Relaxed structures: amorphous SiO2/HfO2 with an oxide layer of 50% Ca and 50% Ge

Each slab has the added oxide between SiO2 below and HfO2 above. Learned potentials melted, quenched and relaxed it. DFT then relaxed only its middle, for up to 12 steps.

A slab (Ca4Ge4Hf24O108Si24), relaxed in r2SCAN:
164
Lattice="10.5 0 0 0 10.5 0 0 0 29" pbc="T T F"
O 6.974 1.133 5.289
O 1.548 0.157 5.514
O 4.211 0.313 5.47
O 9.504 0.503 5.479
O 8.792 3.213 5.479
Si 8.408 1.641 5.878
O 10.424 8.464 6.007
Si 5.689 0.572 6.14
O 9.564 5.928 6.127
Si 2.854 0.858 6.186
Si 0.152 10.073 6.173
O 3.076 2.492 6.261
Si 8.686 4.574 6.424
O 7.142 5.053 6.406
O 6.045 9.573 6.634
Si 9.586 7.378 6.904
O 4.683 4.481 7.023
O 8.088 7.968 7.004
O 5.433 1.809 7.177
Si 4.251 2.934 7.322
O 8.391 1.663 7.513
Si 5.97 5.375 7.47
O 5.741 6.997 7.549
Si 6.633 8.383 7.547
O 2.651 0.529 7.796
O 0.215 10.229 7.808
O 0.504 2.255 7.851
O 9.149 4.119 7.918
Si 9.465 2.589 8.315
Si 1.196 0.878 8.43
O 10.138 7.206 8.438
O 3.826 2.789 8.862
O 6.43 4.784 8.906
O 6.766 9.087 8.989
O 3.679 5.7 9.204
O 2.051 7.788 9.43
Si 3.38 4.146 9.769
Si 0.478 7.685 9.826
O 9.272 2.505 9.932
Ca 10.267 4.736 9.937
O 1.397 0.783 10.005
Si 3.345 7.052 10.145
O 4.54 8.193 10.057
O 1.888 4.074 10.274
Si 5.88 9.044 10.316
O 10.479 9.118 10.427
Si 6 4.675 10.492
O 5.666 0.05 10.886
O 4.569 4.044 10.886
O 0.214 6.545 10.904
O 6.171 6.094 11.195
Si 0.697 10.367 11.152
O 7.028 3.737 11.299
O 6.9 8.451 11.421
O 3.083 6.583 11.628
Si 9.495 2.357 11.662
O 10.129 0.875 11.795
O 10.282 3.69 11.988
O 1.811 9.839 12.216
Ca 1.548 5.208 12.299
Si 6.684 7.134 12.286
Si 5.674 0.306 12.487
O 5.571 1.901 12.706
O 8.216 2.216 12.716
Si 6.78 2.986 12.723
O 8.086 6.734 12.969
O 4.39 9.965 13.014
O 6.956 10.318 13.342
O 5.63 7.455 13.44
Si 2.864 9.712 13.42
O 10.43 7.711 13.636
O 6.345 3.963 13.967
O 2.83 8.032 13.956
Si 8.934 7.335 14.194
O 9.919 0.359 14.348
Ge 8.249 10.377 14.489
O 2.552 0.199 14.627
Ge 4.475 7.253 14.67
O 4.269 5.51 14.795
O 1.193 5.65 14.791
Ge 1.24 7.465 14.768
O 8.284 8.626 14.939
Si 5.253 4.212 15.186
O 9.482 3.403 15.415
O 9.029 6.204 15.352
O 4.328 2.885 15.49
Ge 10.226 4.955 15.642
O 4.712 8.346 15.944
O 8.012 0.677 16.038
Hf 10.074 1.434 16.049
Hf 3.099 1.391 16.109
O 1.427 2.353 16.141
O 1.231 8.499 16.066
O 5.962 4.539 16.605
O 0.018 5.005 17.355
Ca 8.39 9.053 17.407
O 3.06 10.28 17.514
O 10.39 10.466 17.463
Ca 8.107 3.69 17.569
O 6.468 7.918 17.945
O 3.19 2.289 18
O 6.364 2.321 17.98
O 10.024 2.436 17.957
O 3.041 4.788 17.951
O 2.978 7.592 17.978
O 10.118 7.733 17.972
Hf 4.628 8.752 17.985
Hf 1.268 8.91 18.078
Hf 1.361 3.655 18.229
Hf 4.809 3.684 18.188
O 8.184 5.449 18.915
O 8.222 0.041 19.095
O 4.967 10.459 19.165
O 5.076 5.296 19.325
Hf 9.958 1.048 19.416
Hf 9.948 6.425 19.395
Hf 3.125 0.938 19.545
Hf 3.011 6.248 19.477
Hf 6.665 6.669 19.476
O 1.343 10.478 19.515
Hf 6.654 1.2 19.564
O 1.181 5.231 19.557
O 4.717 7.755 19.848
O 8.33 2.41 19.93
O 1.376 2.477 19.858
O 4.757 2.475 19.934
O 1.354 7.734 19.866
O 8.357 7.72 19.957
O 3.063 4.289 21.488
O 6.574 4.287 21.491
O 10.07 4.289 21.491
O 3.066 9.537 21.483
O 6.574 9.537 21.485
O 10.069 9.537 21.484
O 3.065 1.76 21.683
O 6.571 1.759 21.681
O 10.067 1.761 21.686
O 3.069 7.009 21.684
O 6.567 7.007 21.68
O 10.066 7.008 21.684
Hf 1.316 2.876 21.975
Hf 4.817 2.874 21.968
Hf 8.319 2.878 21.973
Hf 1.316 8.123 21.966
Hf 4.818 8.124 21.968
Hf 8.318 8.125 21.966
Hf 3.066 0.285 23.07
Hf 6.569 0.288 23.07
Hf 10.067 0.285 23.072
Hf 3.066 5.537 23.075
Hf 6.567 5.54 23.074
Hf 10.066 5.538 23.077
O 4.814 4.242 23.439
O 8.322 4.243 23.45
O 1.319 9.488 23.44
O 4.818 9.492 23.439
O 8.32 9.492 23.442
O 1.316 1.431 23.501
O 4.818 1.433 23.493
O 8.317 1.435 23.5
O 1.319 4.242 23.451
O 1.316 6.685 23.498
O 4.819 6.685 23.501
O 8.313 6.686 23.498

A slab (Ca4Ge4Hf24O108Si24), relaxed in r2SCAN:
164
Lattice="10.5 0 0 0 10.5 0 0 0 29" pbc="T T F"
O 3.003 5.303 5.242
O 2.218 7.992 5.276
O 0.328 6.162 5.475
O 0.389 10.054 5.512
O 3.007 0.001 5.805
O 3.948 2.685 5.796
Si 1.937 6.441 5.78
O 8.006 0.011 5.933
O 5.602 4.932 6.022
O 9.13 8.247 6.001
Si 1.809 9.397 6.038
Si 4.059 4.326 6.088
O 8.254 5.712 6.24
Si 9.46 9.825 6.296
Si 9.542 6.713 6.353
Si 3.913 1.186 6.515
O 5.473 0.71 6.671
Si 6.841 5.403 7.02
Si 6.946 0.243 7.177
O 2.064 6.485 7.406
O 3.537 4.511 7.569
O 1.465 8.93 7.6
O 6.519 6.773 7.843
O 9.767 10.467 7.786
O 10.076 6.903 7.88
O 3.166 1.264 7.96
O 6.835 9.361 8.047
O 7.665 1.368 8.128
O 7.048 4.171 8.075
Si 1.074 7.456 8.241
Si 9.141 1.09 8.802
Si 6.793 7.977 8.902
O 10.055 2.446 9.038
Si 3.361 4.272 9.129
O 1.917 3.596 9.336
Si 3.537 0.701 9.462
O 4.751 3.46 9.474
Si 6.307 3.949 9.507
O 5.263 8.053 9.477
O 5.16 0.413 9.674
O 1.173 7.528 9.819
O 3.457 5.609 10.035
O 3.25 9.609 9.975
Si 0.499 3.282 10.053
O 7.777 7.995 10.173
O 9.017 0.459 10.324
Si 4.854 9.383 10.271
O 7.042 2.847 10.421
O 6.43 5.341 10.38
O 10.359 4.734 10.464
O 2.77 1.523 10.579
Si 1.337 7.961 11.37
O 0.573 2.502 11.486
Si 3.318 5.931 11.616
O 5.772 9.173 11.617
Si 7.216 8.392 11.676
O 1.081 9.481 11.713
O 2.84 7.464 11.814
Si 8.846 0.407 11.944
Si 6.768 2.648 11.999
Ge 0.451 5.271 12.031
Si 6.29 5.558 11.979
Hf 1.832 0.775 12.162
O 2.177 4.947 12.226
O 0.258 6.998 12.191
O 8.272 9.427 12.33
O 5.375 1.983 12.412
O 4.729 5.713 12.387
O 7.056 6.936 12.449
O 7.95 1.674 12.47
O 6.825 4.17 12.706
O 10.136 0.754 12.893
O 3.499 0.257 13.077
O 10.107 4.353 13.26
Ge 10.438 2.549 13.417
Si 4.802 1.027 13.635
O 1.582 2.077 13.794
O 6.006 0.013 14.107
O 4.476 1.997 14.88
O 9.477 2.675 14.914
Ca 5.97 3.522 15.528
O 1.378 4.715 15.726
Ca 9.682 4.884 15.691
Ge 6.301 0.054 15.852
Ca 2.44 1.859 15.87
O 7.383 1.525 15.992
O 7.427 5.135 16.134
O 4.146 4.84 16.264
Ca 6.428 7.214 16.301
O 0.298 0.818 16.388
Ge 9.179 1.724 16.428
O 7.505 9.359 16.379
O 4.662 10.078 16.394
Si 2.564 4.835 16.719
O 9.17 3.215 17.486
O 2.705 3.477 17.743
O 2.702 5.999 17.901
O 9.2 6.029 17.905
O 2.535 0.814 18.017
O 5.973 3.363 17.953
O 9.124 0.785 18.093
O 5.917 8.572 18.147
Hf 0.653 10.211 18.122
Hf 7.722 4.673 18.173
O 5.979 5.959 18.162
O 6.024 0.583 18.265
Hf 4.441 4.597 18.446
O 2.122 8.792 18.364
Hf 4.177 9.909 18.405
O 9.72 8.809 18.477
Hf 7.682 9.774 18.513
Hf 2.516 7.174 19.546
Hf 6.017 2.02 19.632
Hf 2.422 2.168 19.572
Hf 9.459 2.155 19.648
Hf 9.366 7.105 19.553
O 0.682 3.122 19.69
O 7.759 3.215 19.75
Hf 5.927 7.297 19.693
O 4.16 8.404 19.846
O 4.218 3.171 19.856
O 7.683 8.365 19.928
O 0.649 0.578 19.95
O 7.705 5.848 20.047
O 0.711 6.404 20.047
O 4.188 0.662 20.061
O 7.706 0.651 20.147
O 4.185 5.884 20.065
O 2.443 1.825 21.748
O 5.94 1.826 21.744
O 9.441 1.828 21.745
O 2.443 7.073 21.731
O 5.947 7.077 21.73
O 9.45 7.074 21.729
O 2.446 4.544 21.931
O 5.945 4.547 21.923
O 9.445 4.546 21.928
O 2.444 9.798 21.935
O 5.943 9.8 21.939
O 9.446 9.8 21.933
Hf 0.695 0.414 22.227
Hf 4.194 0.415 22.231
Hf 7.695 0.415 22.228
Hf 0.696 5.661 22.211
Hf 4.195 5.663 22.21
Hf 7.695 5.664 22.209
Hf 2.445 3.079 23.329
Hf 5.944 3.082 23.324
Hf 9.443 3.08 23.327
Hf 2.444 8.322 23.319
Hf 5.945 8.324 23.32
Hf 9.447 8.323 23.316
O 0.69 1.781 23.701
O 4.196 1.784 23.704
O 7.692 1.786 23.7
O 0.695 4.223 23.745
O 4.196 4.228 23.745
O 7.692 4.229 23.743
O 0.695 7.025 23.687
O 4.198 7.03 23.682
O 7.697 7.031 23.682
O 0.695 9.467 23.748
O 7.698 9.472 23.749
O 4.191 9.471 23.754

A slab (Ca4Ge4Hf24O108Si24), relaxed in r2SCAN:
164
Lattice="10.5 0 0 0 10.5 0 0 0 29" pbc="T T F"
O 7.656 1.917 5.425
O 2.867 2.865 5.39
O 5.545 3.432 5.356
O 0.218 3.483 5.351
O 0.972 0.906 5.488
O 0.403 8.743 5.545
O 8.999 10.304 5.545
O 10.279 6.094 5.662
O 8.203 4.44 5.761
Si 1.363 2.436 5.878
Si 7.058 3.302 5.973
Si 9.795 4.607 6.112
O 2.228 7.192 6.074
Si 0.024 10.211 6.066
Si 4.264 2.882 6.236
Si 7.805 0.562 6.29
Si 0.621 7.326 6.285
O 6.435 10.212 6.286
O 4.045 9.175 6.535
O 4.459 1.349 6.764
Si 3.308 7.849 7.083
Si 5.028 10.358 7.068
O 4.31 6.599 7.373
O 1.403 2.57 7.5
O 6.815 3.069 7.544
O 4.238 3.925 7.493
O 10.083 4.404 7.724
O 0.079 10.281 7.704
O 8.265 0.832 7.835
O 2.075 5.135 7.905
O 0.199 7.421 7.87
Si 3.682 5.298 8.127
Si 1.043 3.939 8.3
O 2.537 8.238 8.472
O 5.268 10.115 8.647
Si 9.358 0.05 8.756
Si 6.543 3.391 9.049
Si 1.174 7.656 9.154
O 6.83 4.97 9.266
O 8.59 9.222 9.33
O 5.113 2.832 9.594
O 4.149 5.622 9.649
O 1.16 3.579 9.847
O 7.596 2.596 9.979
O 9.84 0.891 10.09
O 1.58 6.414 10.141
O 8.608 6.681 10.2
O 0.277 8.504 10.192
Si 5.25 9.804 10.248
O 4.468 8.35 10.351
Si 9.172 8.204 10.462
Si 7.37 5.723 10.604
Si 4.592 6.788 10.735
O 4.316 0.566 10.891
Si 4.628 2.148 10.967
O 6.542 9.873 11.137
O 6.117 6.538 11.209
Si 1.701 3.294 11.338
O 3.26 2.855 11.45
Si 7.458 2.936 11.546
Si 9.911 1.275 11.677
O 7.696 4.54 11.702
Si 1.98 6.202 11.699
O 3.565 6.451 11.947
O 0.737 2.17 11.955
O 5.914 2.465 12.037
O 8.926 8.333 12.046
O 1.597 4.689 12.157
O 8.604 2.094 12.262
O 1.191 7.268 12.593
O 9.981 0.052 12.702
Ca 6.046 0.033 13.243
Si 9.179 9.292 13.34
O 7.792 9.452 14.109
O 4.948 8.78 14.191
Ge 0.854 7.395 14.281
O 10.229 8.668 14.423
O 0.173 5.813 14.737
O 7.437 5.376 14.771
O 6.392 1.518 15.066
Ca 5.855 3.689 15.153
O 2.302 7.564 15.242
Ca 6.78 7.664 15.193
Ge 9.018 5.455 15.487
Ge 3.801 8.584 15.463
O 3.852 3.742 16.142
Ca 1.64 4.58 16.116
O 3.472 10.149 16.168
O 9.505 3.977 16.273
O 8.87 7.013 16.327
O 4.689 7.403 16.474
Hf 6.974 0.809 16.747
O 8.721 10.401 16.945
O 7.677 2.423 17.743
O 5.894 9.729 17.688
O 5.309 1.791 17.946
O 2.682 1.879 17.909
O 2.814 5.348 17.944
O 0.262 5.373 18.005
Hf 3.868 0.174 18.066
Hf 3.99 3.529 18.099
O 5.415 5.184 18.078
Hf 9.536 7.131 18.235
O 0.131 8.988 18.18
O 10.315 1.745 18.261
Hf 4.086 6.864 18.325
O 3.222 8.727 18.345
Hf 9.25 3.655 18.351
Ge 9.565 0.059 18.494
O 8.25 5.495 18.508
O 8.09 8.054 19.133
O 7.915 0.266 19.444
Hf 6.554 9.119 19.545
Hf 1.426 1.875 19.575
Hf 6.633 1.958 19.614
Hf 6.649 5.215 19.63
Hf 1.489 5.321 19.631
O 2.534 0.146 19.722
O 2.6 3.586 19.738
Hf 1.601 8.802 19.659
O 2.664 6.978 19.914
O 5.525 7.182 19.856
O 7.865 3.534 19.961
O 5.309 3.567 20.018
O 0.066 3.659 20.024
O 0.039 0.069 20.09
O 5.299 0.222 20.076
O 0.121 7.08 20.053
O 1.223 1.881 21.721
O 6.472 1.88 21.719
O 1.224 5.382 21.722
O 6.474 5.383 21.722
O 1.224 8.881 21.721
O 6.474 8.881 21.722
O 3.945 1.879 21.916
O 9.196 1.879 21.915
O 3.945 5.377 21.916
O 9.196 5.378 21.917
O 3.946 8.877 21.917
O 9.195 8.878 21.917
Hf 5.059 0.128 22.204
Hf 10.309 0.128 22.204
Hf 5.059 3.628 22.204
Hf 10.311 3.628 22.205
Hf 5.06 7.128 22.206
Hf 10.31 7.129 22.205
Hf 2.473 1.877 23.305
Hf 7.723 1.877 23.305
Hf 2.473 5.376 23.307
Hf 7.724 5.376 23.306
Hf 2.474 8.875 23.306
Hf 7.723 8.876 23.305
O 1.178 0.13 23.678
O 3.619 0.126 23.727
O 6.427 0.132 23.678
O 8.869 0.126 23.727
O 1.177 3.631 23.679
O 3.619 3.627 23.73
O 6.428 3.631 23.677
O 8.869 3.626 23.729
O 1.177 7.132 23.681
O 3.618 7.124 23.729
O 6.427 7.131 23.68
O 8.868 7.126 23.729

A slab (Ca4Ge4Hf24O108Si24), relaxed in r2SCAN:
164
Lattice="10.5 0 0 0 10.5 0 0 0 29" pbc="T T F"
O 1.528 5.65 5.375
O 10.086 7.745 5.475
O 4.692 8.739 5.516
O 2.846 0.21 5.624
O 2.357 2.89 5.577
O 7.409 8.107 5.563
O 0.362 1.265 5.65
O 3.949 4.829 6
O 2.122 8.178 5.995
O 8.904 10.155 6.044
Si 1.901 1.433 6.138
Si 2.369 4.428 6.13
Si 0.961 7.053 6.057
Si 8.849 8.543 6.196
Si 3.306 9.261 6.223
O 8.444 2.309 6.276
O 6.804 4.389 6.289
Si 5.981 8.136 6.326
Si 9.491 1.085 6.496
Si 5.364 5.053 6.77
O 5.612 6.641 6.81
Si 8.04 3.655 7.099
O 9.398 4.539 7.351
O 1.598 4.3 7.586
O 0.579 6.617 7.574
O 6.166 9.104 7.634
O 1.927 1.31 7.771
O 8.875 8.168 7.77
O 3.611 9.394 7.822
O 9.86 1.13 8.083
Si 0.256 5.11 8.089
O 5.057 4.369 8.201
O 7.438 3.297 8.576
Si 4.966 9.235 8.713
Si 0.757 1.27 8.888
Si 6.086 3.812 9.322
Si 8.895 8.164 9.383
O 5.028 0.155 9.497
O 0.211 5.296 9.675
O 0.634 2.588 9.801
O 7.89 9.415 9.763
O 1.408 0.173 9.864
O 8.643 6.699 10.038
O 4.897 8.138 9.963
O 10.324 8.624 9.951
O 5.287 2.646 10.073
O 6.348 4.971 10.384
Si 1.101 9.293 10.64
Si 5.376 1.174 10.67
O 2.299 8.3 10.684
O 9.255 1.112 10.793
O 9.027 3.846 10.78
Si 9.991 2.577 10.984
Si 9.437 5.498 10.951
Ca 1.944 6.208 11.048
Si 8.126 10.457 10.988
O 6.81 0.825 11.29
Si 4.883 7.946 11.61
Si 6.636 5.471 11.894
O 6.139 6.999 11.944
O 4.41 1.192 12.01
O 0.104 5.752 12.068
O 0.727 9.972 12.118
O 8.455 9.414 12.185
O 8.193 5.513 12.255
O 0.251 2.662 12.388
O 5.09 9.322 12.427
Ca 1.991 1.28 12.536
O 3.694 7.137 12.48
O 5.848 4.439 12.897
Ge 9.848 9.624 13.185
Si 4.815 0.159 13.286
Ca 9.678 4.29 13.629
O 10.476 8.203 13.868
O 9.287 0.536 14.044
O 3.471 0.26 14.154
O 6.083 0.491 14.279
Ge 3.873 6.952 14.288
Si 5.216 4.321 14.399
O 3.843 5.194 14.393
O 1.162 1.195 14.692
O 4.736 2.778 14.822
O 5.387 7.633 14.835
O 2.502 7.525 15.189
Si 10.127 1.234 15.261
O 10.358 5.389 15.44
O 9.762 2.788 15.508
O 6.304 4.845 15.453
Hf 0.393 7.241 15.507
Ge 5.819 1.552 15.692
Hf 2.796 1.459 15.821
O 8.942 7.903 15.983
Hf 6.931 7.752 16.15
O 2.332 3.248 16.383
O 9.91 0.289 16.534
O 7.019 2.42 16.511
O 4.63 0.768 16.78
Hf 10.256 4.017 17.097
Ca 3.005 8.922 17.206
O 2.001 0.476 17.28
O 0.823 8.16 17.282
Hf 6.432 4.275 17.42
O 7.086 6.406 17.452
O 7.538 9.329 17.46
O 4.543 5.444 17.557
O 5.166 8.319 17.612
O 1.311 5.348 17.691
Hf 9.63 9.264 17.748
O 8.451 4.423 17.817
Hf 3.073 4.101 18.05
O 4.976 3.038 18.184
O 0.312 2.621 18.315
Ge 6.33 9.085 18.705
O 2.894 7.635 19.025
O 9.577 7.592 18.978
Hf 1.247 1.117 19.105
Hf 4.483 1.346 19.21
Hf 8.236 6.089 19.221
Hf 4.654 6.642 19.181
Hf 1.059 6.692 19.152
O 2.82 2.506 19.312
O 10.221 10.273 19.402
O 6.14 0.073 19.53
O 6.397 5.089 19.563
O 3.064 10.468 19.582
O 10.045 5.236 19.68
O 3.008 5.261 19.702
O 6.523 7.709 19.728
O 1.205 1.139 21.278
O 4.705 1.138 21.28
O 8.208 1.14 21.279
O 1.208 6.387 21.278
O 4.706 6.388 21.275
O 8.206 6.39 21.277
O 1.21 3.862 21.474
O 4.708 3.861 21.475
O 8.208 3.863 21.473
O 1.212 9.113 21.476
O 4.709 9.111 21.475
O 8.208 9.113 21.474
Hf 2.959 4.976 21.762
Hf 6.458 4.977 21.761
Hf 9.959 4.976 21.76
Hf 2.961 10.226 21.765
Hf 6.459 10.227 21.764
Hf 9.96 10.226 21.762
Hf 1.209 2.39 22.863
Hf 4.709 2.391 22.864
Hf 8.209 2.391 22.863
Hf 1.21 7.64 22.862
Hf 4.708 7.639 22.862
Hf 8.207 7.641 22.862
O 2.957 1.098 23.235
O 6.458 1.098 23.235
O 9.959 1.094 23.235
O 2.961 6.348 23.232
O 6.457 6.347 23.232
O 9.957 6.345 23.232
O 2.959 3.539 23.292
O 6.459 3.538 23.289
O 9.959 3.536 23.285
O 2.959 8.788 23.294
O 6.458 8.788 23.29
O 9.959 8.785 23.285

A slab (Ca4Ge4Hf24O108Si24), relaxed in r2SCAN:
164
Lattice="10.5 0 0 0 10.5 0 0 0 29" pbc="T T F"
O 2.196 9.582 5.26
O 3.457 1.497 5.4
O 4.907 9.695 5.419
O 2.229 6.995 5.545
O 3.56 4.339 5.643
O 10.252 8.343 5.776
Si 3.481 10.419 5.831
Si 1.383 8.343 5.979
O 7.583 8.795 6.03
Si 3.714 2.834 6.329
Si 2.72 5.62 6.309
O 10.402 2.577 6.54
Si 6.082 9.27 6.495
O 9.355 0.16 6.615
O 1.267 4.969 6.63
Si 9.071 9.065 6.686
O 5.261 2.635 6.85
O 6.335 0.138 7.311
Si 0.986 3.529 7.304
Si 9.438 1.567 7.396
O 2.467 2.821 7.426
O 5.471 8.047 7.359
O 7.912 2.169 7.549
O 3.37 10.364 7.471
O 3.667 6.087 7.556
O 1.453 8.596 7.585
Si 6.341 1.71 7.666
O 9.073 8.654 8.275
Si 4.519 7.212 8.368
Si 2.511 9.425 8.489
O 0.241 3.894 8.677
O 10.253 1.353 8.79
O 9.43 6.233 9.016
O 3.45 8.221 9.079
O 6.15 1.707 9.252
O 5.442 6.674 9.539
O 1.656 10.227 9.53
Si 10.18 4.974 9.718
Si 9.118 7.868 9.768
Si 0.172 0.25 9.918
O 9.648 9.573 10.385
O 7.551 8.003 10.472
O 9.152 4.125 10.663
O 0.878 5.511 10.734
Si 5.864 1.686 10.794
Si 6.064 7.393 10.845
O 5.191 3.153 11.026
O 4.912 0.459 11.168
O 0.579 1.034 11.279
O 9.825 7.428 11.413
O 5.087 8.492 11.61
O 2.799 2.446 11.717
O 6.15 6.137 11.837
O 7.061 1.569 11.913
O 2.713 10.167 11.981
Si 1.971 1.101 12.078
Si 0.322 6.29 12.062
Si 4.091 3.288 12.197
Si 4.328 9.849 12.204
Si 9.115 3.95 12.264
O 3.875 4.817 12.603
Ca 8.644 9.305 12.608
O 9.68 2.494 12.706
O 7.6 4.056 12.797
O 9.974 5.176 12.92
O 1.404 6.887 13.129
Ge 6.66 2.671 13.29
Ge 5.191 5.918 13.266
O 4.862 2.514 13.463
O 1.531 1.439 13.64
O 4.42 9.992 13.799
Si 10.428 1.768 13.932
O 3.941 6.924 14.074
O 9.892 0.216 14.196
O 6.534 7.051 14.161
O 7.243 9.786 14.326
O 5.859 4.647 14.458
Si 2.353 6.613 14.45
O 7.378 2.177 14.776
O 2.185 5.096 15.035
O 10.269 2.819 15.115
Ge 6.933 5.816 15.333
Ca 5.41 8.67 15.251
Ge 7.309 0.565 15.457
Ca 3.036 0.676 15.453
O 2.15 7.601 15.723
Si 10.055 10.109 15.817
O 8.535 5.785 15.9
O 9.498 8.616 15.927
Ca 4.138 4.249 16.017
Hf 0.846 3.978 16.245
O 0.998 0.107 16.338
O 8.837 0.633 16.426
O 5.877 0.481 16.459
O 2.367 2.72 16.481
O 5.704 6.027 16.586
O 0.495 5.788 17.204
Hf 9.176 6.991 17.43
Hf 2.025 7.128 17.694
O 0.196 2.948 17.835
O 4.559 3.158 17.836
O 3.917 8.262 17.806
O 3.617 0.617 17.91
O 7.276 2.991 17.911
O 7.134 7.995 17.907
O 0.306 8.12 18.06
O 3.362 5.646 18.243
Hf 5.662 1.512 18.299
Hf 1.769 1.582 18.342
Hf 9.002 1.912 18.273
Hf 5.364 6.888 18.355
O 7.604 0.503 18.727
O 10.412 0.56 18.788
O 8.431 5.701 18.78
Hf 3.982 4.061 19.498
Hf 3.728 9.574 19.459
Hf 7.403 4.229 19.563
O 5.651 5.36 19.581
Hf 0.412 9.336 19.636
Hf 7.193 9.282 19.553
O 5.44 0.059 19.695
O 2.058 0.108 19.806
O 2.357 2.857 19.77
O 2.139 8.042 19.826
O 8.863 2.84 20.027
O 5.491 8.095 20.009
O 9.033 8.494 19.979
O 5.611 2.808 20.055
O 0.315 4.064 21.675
O 3.814 4.062 21.677
O 7.316 4.064 21.676
O 0.315 9.312 21.658
O 3.811 9.311 21.657
O 7.314 9.312 21.659
O 0.316 1.541 21.866
O 3.819 1.538 21.866
O 7.318 1.54 21.867
O 0.315 6.785 21.858
O 3.816 6.786 21.86
O 7.316 6.785 21.859
Hf 2.066 7.903 22.142
Hf 5.566 7.902 22.142
Hf 9.066 7.901 22.142
Hf 2.068 2.655 22.162
Hf 5.567 2.654 22.163
Hf 9.066 2.656 22.162
Hf 0.317 0.066 23.245
Hf 3.817 0.064 23.245
Hf 7.318 0.066 23.246
Hf 0.316 5.322 23.255
Hf 3.815 5.323 23.256
Hf 7.315 5.322 23.256
O 2.064 4.03 23.631
O 5.566 4.031 23.63
O 9.064 4.03 23.631
O 2.067 9.277 23.61
O 5.564 9.277 23.609
O 9.069 9.275 23.61
O 2.067 1.216 23.682
O 5.569 1.215 23.684
O 9.067 1.214 23.684
O 2.065 6.472 23.675
O 5.565 6.473 23.677
O 9.065 6.471 23.677

A slab (Ca4Ge4Hf24O108Si24), relaxed in r2SCAN:
164
Lattice="10.5 0 0 0 10.5 0 0 0 29" pbc="T T F"
O 2.8 1.732 5.154
O 3.78 4.45 5.247
O 2.109 9.531 5.387
O 5.702 6.305 5.502
O 2.849 6.98 5.579
Si 3.501 2.99 5.936
Si 4.111 5.93 5.898
O 8.087 7.658 5.973
Si 2.239 0.499 6.085
Si 1.842 8.138 6.228
O 0.204 7.961 6.285
O 4.866 2.257 6.427
O 8.111 5.045 6.375
Si 7.133 6.383 6.375
O 0.777 1.049 6.512
O 9.102 10.183 6.49
Si 9.228 8.556 6.742
O 8.94 2.442 6.8
Si 9.775 1.052 7.099
O 2.535 3.349 7.201
O 3.264 0.193 7.366
Si 8.142 3.76 7.4
O 4.159 5.885 7.522
O 6.579 3.515 7.678
O 2.259 8.384 7.797
Si 5.511 2.351 7.901
O 6.653 6.576 7.917
O 4.837 8.443 7.931
O 8.918 8.432 8.333
Si 3.508 9.333 8.26
Si 5.133 6.892 8.365
O 6.283 1.079 8.547
O 9.939 0.973 8.719
Si 2.794 3.078 8.77
O 8.663 4.085 8.911
O 4.367 2.756 8.97
O 1.866 1.836 9.199
Si 0.442 1.533 9.878
O 2.55 4.202 9.939
O 4.82 6.633 9.899
Si 8.661 8.717 9.915
O 3.404 9.607 9.854
Si 6.937 0.916 10.031
O 7.83 10.096 10.048
Si 8.812 3.44 10.351
O 7.75 2.232 10.508
O 10.313 2.879 10.502
O 10.114 8.798 10.576
O 7.828 7.646 10.846
O 5.696 0.768 11.019
O 0.678 0.554 11.105
O 8.612 4.677 11.343
Si 3.018 4.047 11.497
Si 4.649 6.647 11.485
Si 3.25 9.421 11.461
O 4.114 2.869 11.668
Si 0.284 9.635 11.792
O 3.556 5.539 11.968
O 4.104 8.105 11.968
O 1.783 8.925 11.964
Si 4.753 1.443 12.131
O 6.036 6.32 12.193
O 3.601 0.276 12.267
O 0.323 6.152 12.403
Si 7.354 7.254 12.36
O 1.845 3.702 12.519
Si 9.517 5.284 12.538
O 9.998 9.703 13.137
O 8.408 6.333 13.23
O 6.95 8.518 13.275
O 9.869 3.942 13.422
O 5.594 1.681 13.46
Ca 1.927 7.076 13.479
Si 0.91 3.622 13.825
O 0.999 2.082 14.38
O 1.402 4.68 14.972
Ge 6.834 8.742 15.034
Ca 9.92 10.492 15.177
Ca 9.441 6.97 15.298
O 0.966 7.903 15.289
Hf 5.757 1.582 15.402
O 5.902 10.145 15.36
O 6.136 3.645 15.533
O 3.758 1.984 15.597
Ge 2.083 1.489 15.675
O 8.428 8.882 15.674
O 1.753 10.318 15.689
O 6.068 7.368 15.811
O 9.112 4.681 15.955
O 7.908 1.887 16.302
Ge 7.715 3.718 16.281
Hf 0.671 4.734 16.924
O 1.36 2.518 16.978
Ca 4.082 3.74 17.047
Hf 1.459 8.592 17.069
O 0.132 6.702 17.345
O 3.268 7.778 17.277
Hf 5.128 7.294 17.547
O 0.034 10.095 17.646
O 5.665 1.428 17.751
O 5.325 5.34 17.85
O 2.341 4.957 17.931
O 7.375 3.804 18.02
O 2.962 0.152 18.151
O 5.637 9.244 18.239
Hf 7.711 1.738 18.541
Ge 4.633 0.243 18.602
O 10.023 4.607 18.558
O 9.727 1.829 18.846
Hf 1.598 1.595 18.872
O 3.353 2.698 19.028
O 0.775 8.236 19.232
Hf 10.09 6.619 19.37
O 6.274 7.062 19.356
Hf 10.017 9.782 19.538
Hf 6.447 4.993 19.574
O 8.67 8.155 19.699
O 7.951 0.067 19.789
Hf 2.716 4.409 19.891
Hf 6.708 8.931 19.998
Hf 9.614 3.505 20.127
O 7.675 2.848 20.165
O 1.138 3.058 20.188
O 5.074 0.074 20.278
O 1.023 0.343 20.339
O 8.377 5.467 20.309
O 4.581 5.185 20.367
O 1.097 5.7 20.39
O 2.912 4.281 22
O 6.412 4.28 22.002
O 9.911 4.282 22.003
O 2.912 9.53 22.001
O 6.411 9.53 22.001
O 9.91 9.532 22
O 2.912 1.557 22.196
O 6.412 1.558 22.198
O 9.911 1.558 22.197
O 2.912 6.808 22.198
O 6.413 6.807 22.198
O 9.913 6.809 22.194
Hf 1.161 0.445 22.483
Hf 4.662 0.445 22.485
Hf 8.16 0.446 22.485
Hf 1.161 5.695 22.485
Hf 4.662 5.695 22.485
Hf 8.162 5.695 22.485
Hf 2.912 3.031 23.584
Hf 6.412 3.032 23.586
Hf 9.912 3.031 23.586
Hf 2.912 8.281 23.585
Hf 6.413 8.28 23.585
Hf 9.912 8.28 23.583
O 1.161 1.885 24.008
O 4.662 1.885 24.009
O 8.162 1.887 24.01
O 1.165 4.325 23.958
O 4.658 4.326 23.958
O 8.158 4.327 23.96
O 1.161 7.135 24.01
O 4.662 7.135 24.01
O 8.164 7.135 24.01
O 1.16 9.576 23.956
O 4.661 9.575 23.958
O 8.16 9.575 23.958
